Relaxed crystal structures

AlO(OH) (R3m), relaxed in PBEsol:
{"group": "R3m", "cell": {"a": 2.859, "c": 13.218}, "sites": [["Al", "3a", 0, 0, 0], ["O", "3a", 0, 0, 0.4109], ["O", "3a", 0, 0, 0.5981], ["H", "3a", 0, 0, 0.4926]]}

LiAl2O4H (R-3m), relaxed in r2SCAN:
{"group": "R-3m", "cell": {"a": 2.808, "c": 27.809}, "sites": [["Li", "3a", 0, 0, 0], ["Al", "6c", 0, 0, 0.0887], ["O", "6c", 0, 0, 0.2819], ["O", "6c", 0, 0, 0.4567], ["H", "3b", 0, 0, 0.5]]}

LiAl2O4H (P-3m1), relaxed in r2SCAN:
{"group": "P-3m1", "cell": {"a": 2.821, "c": 9.056}, "sites": [["Li", "1a", 0, 0, 0], ["Al", "2d", "1/3", "2/3", 0.2605], ["O", "2c", 0, 0, 0.3671], ["O", "2d", "1/3", "2/3", 0.8515], ["H", "1b", 0, 0, 0.5]]}

LiAl4O5(OH)3 (R3m), relaxed in r2SCAN:
{"group": "R3m", "cell": {"a": 2.837, "c": 53.505}, "sites": [["Li", "3a", 0, 0, 0], ["O", "3a", 0, 0, 0.6945], ["Al", "3a", 0, 0, 0.379], ["O", "3a", 0, 0, 0.0644], ["H", "3a", 0, 0, 0.0849], ["O", "3a", 0, 0, 0.1101], ["Al", "3a", 0, 0, 0.794], ["O", "3a", 0, 0, 0.4795], ["H", "3a", 0, 0, 0.4999], ["O", "3a", 0, 0, 0.5251], ["Al", "3a", 0, 0, 0.209], ["O", "3a", 0, 0, 0.8945], ["H", "3a", 0, 0, 0.9149], ["O", "3a", 0, 0, 0.9401], ["Al", "3a", 0, 0, 0.624], ["O", "3a", 0, 0, 0.3106]]}

LiAl3O4(OH)2 (R3m), relaxed in r2SCAN:
{"group": "R3m", "cell": {"a": 2.831, "c": 40.227}, "sites": [["Li", "3a", 0, 0, 0], ["O", "3a", 0, 0, 0.3684], ["Al", "3a", 0, 0, 0.7263], ["O", "3a", 0, 0, 0.0841], ["H", "3a", 0, 0, 0.1125], ["O", "3a", 0, 0, 0.1441], ["Al", "3a", 0, 0, 0.501], ["O", "3a", 0, 0, 0.8588], ["H", "3a", 0, 0, 0.8872], ["O", "3a", 0, 0, 0.9189], ["Al", "3a", 0, 0, 0.2756], ["O", "3a", 0, 0, 0.6348]]}

NaAl3O6H2 (R-3m), relaxed in r2SCAN:
{"group": "R-3m", "cell": {"a": 2.855, "c": 41.84}, "sites": [["Na", "3a", 0, 0, 0], ["Al", "3b", 0, 0, 0.5], ["Al", "6c", 0, 0, 0.2701], ["O", "6c", 0, 0, 0.0861], ["O", "6c", 0, 0, 0.1437], ["O", "6c", 0, 0, 0.3726], ["H", "6c", 0, 0, 0.1149]]}

CuAl4O8H3 (R-3m), relaxed in r2SCAN:
{"group": "R-3m", "cell": {"a": 2.848, "c": 55.936}, "sites": [["Cu", "3a", 0, 0, 0], ["Al", "6c", 0, 0, 0.1279], ["Al", "6c", 0, 0, 0.3838], ["O", "6c", 0, 0, 0.0333], ["O", "6c", 0, 0, 0.2226], ["O", "6c", 0, 0, 0.2657], ["O", "6c", 0, 0, 0.4785], ["H", "3b", 0, 0, 0.5], ["H", "6c", 0, 0, 0.2441]]}

LiCuAl7O14H5 (R3m), relaxed in r2SCAN:
{"group": "R3m", "cell": {"a": 2.84, "c": 96.107}, "sites": [["Li", "3a", 0, 0, 0.0004], ["O", "3a", 0, 0, 0.681], ["Al", "3a", 0, 0, 0.3582], ["O", "3a", 0, 0, 0.0349], ["H", "3a", 0, 0, 0.0475], ["O", "3a", 0, 0, 0.0599], ["Al", "3a", 0, 0, 0.7366], ["O", "3a", 0, 0, 0.4133], ["H", "3a", 0, 0, 0.4259], ["O", "3a", 0, 0, 0.4384], ["Al", "3a", 0, 0, 0.1151], ["O", "3a", 0, 0, 0.7918], ["Cu", "3a", 0, 0, 0.8111], ["O", "3a", 0, 0, 0.8305], ["Al", "3a", 0, 0, 0.5072], ["O", "3a", 0, 0, 0.1839], ["H", "3a", 0, 0, 0.1965], ["O", "3a", 0, 0, 0.2089], ["Al", "3a", 0, 0, 0.8857], ["O", "3a", 0, 0, 0.5623], ["H", "3a", 0, 0, 0.5749], ["O", "3a", 0, 0, 0.5874], ["Al", "3a", 0, 0, 0.2641], ["O", "3a", 0, 0, 0.9408], ["H", "3a", 0, 0, 0.9534], ["O", "3a", 0, 0, 0.9658], ["Al", "3a", 0, 0, 0.6425], ["O", "3a", 0, 0, 0.3197]]}

LiAl4O5(OH)3 (P21/m), relaxed in r2SCAN:
{"group": "P2_1/m", "cell": {"a": 4.916, "b": 2.839, "c": 18.073, "beta": 95.23}, "sites": [["Li", "2e", 0.7521, 0.25, 0.0006], ["O", "2e", 0.4438, 0.25, 0.0738], ["Al", "2e", 0.1334, 0.25, 0.1321], ["O", "2e", 0.8106, 0.25, 0.1848], ["H", "2e", 0.8279, 0.25, 0.2427], ["O", "2e", 0.8576, 0.25, 0.3232], ["Al", "2e", 0.5537, 0.25, 0.379], ["O", "2e", 0.2279, 0.25, 0.4298], ["H", "2e", 0.2459, 0.25, 0.4877], ["O", "2e", 0.2742, 0.25, 0.5691], ["Al", "2e", 0.9701, 0.25, 0.6252], ["O", "2e", 0.6442, 0.25, 0.6764], ["H", "2e", 0.6605, 0.25, 0.7344], ["O", "2e", 0.6864, 0.25, 0.8162], ["Al", "2e", 0.3787, 0.25, 0.8702], ["O", "2e", 0.0606, 0.25, 0.9243]]}

LiAl4O5(OH)3 (Pm), relaxed in r2SCAN:
{"group": "Pm", "cell": {"a": 9.604, "b": 2.824, "c": 4.501, "beta": 87.4}, "sites": [["Al", "1a", 0.1442, 0, 0.0468], ["Al", "1b", 0.3486, 0.5, 0.5171], ["Al", "1b", 0.8591, 0.5, 0.9837], ["Al", "1a", 0.6475, 0, 0.5042], ["O", "1a", 0.2907, 0, 0.7724], ["O", "1b", 0.2009, 0.5, 0.2762], ["O", "1b", 0.7077, 0.5, 0.2622], ["O", "1a", 0.8048, 0, 0.7497], ["O", "1a", 0.461, 0, 0.3636], ["O", "1b", 0.0527, 0.5, 0.819], ["O", "1b", 0.5666, 0.5, 0.7787], ["O", "1a", 0.9495, 0, 0.2162], ["Li", "1a", 0.4551, 0, 0.9683], ["H", "1b", 0.0837, 0.5, 0.6081], ["H", "1b", 0.6169, 0.5, 0.9711], ["H", "1a", 0.9147, 0, 0.4269]]}

LiAl4O5(OH)3 (Cm), relaxed in r2SCAN:
{"group": "Cm", "cell": {"a": 4.919, "b": 8.512, "c": 18.061, "beta": 95.15}, "sites": [["Li", "2a", 0.749, 0, 0.997], ["Li", "4b", 0.7493, 0.3333, 0.9997], ["O", "2a", 0.436, 0, 0.0772], ["O", "4b", 0.4441, 0.3308, 0.0772], ["Al", "2a", 0.1197, 0, 0.1321], ["Al", "4b", 0.1292, 0.3365, 0.1318], ["O", "2a", 0.8098, 0, 0.1849], ["O", "4b", 0.811, 0.3332, 0.1871], ["H", "2a", 0.8318, 0, 0.2669], ["H", "4b", 0.8321, 0.3319, 0.2455], ["O", "2a", 0.8516, 0, 0.3245], ["O", "4b", 0.8608, 0.3307, 0.3258], ["Al", "2a", 0.5284, 0, 0.378], ["Al", "4b", 0.548, 0.3331, 0.3777], ["O", "2a", 0.2197, 0, 0.4309], ["O", "4b", 0.2286, 0.3357, 0.4331], ["H", "2a", 0.2455, 0, 0.513], ["H", "4b", 0.2501, 0.3343, 0.4914], ["O", "2a", 0.268, 0, 0.5705], ["O", "4b", 0.2773, 0.3308, 0.5719], ["Al", "2a", 0.9448, 0, 0.624], ["Al", "4b", 0.9644, 0.3331, 0.6238], ["O", "2a", 0.6363, 0, 0.677], ["O", "4b", 0.6449, 0.3358, 0.6791], ["H", "2a", 0.667, 0, 0.759], ["H", "4b", 0.6649, 0.3356, 0.7375], ["O", "2a", 0.6891, 0, 0.8166], ["O", "4b", 0.6899, 0.3335, 0.8179], ["Al", "2a", 0.3666, 0, 0.8699], ["Al", "4b", 0.377, 0.3298, 0.8697], ["O", "2a", 0.0547, 0, 0.9274], ["O", "4b", 0.0613, 0.3354, 0.9274]]}

AlO(OH) (P21/m), relaxed in r2SCAN:
{"group": "P2_1/m", "cell": {"a": 4.945, "b": 2.857, "c": 4.731, "beta": 110.41}, "sites": [["Al", "2e", 0.7412, 0.25, 0.0093], ["O", "2e", 0.1531, 0.25, 0.2143], ["H", "2e", 0.2331, 0.25, 0.4481], ["O", "2e", 0.3433, 0.25, 0.7818]]}
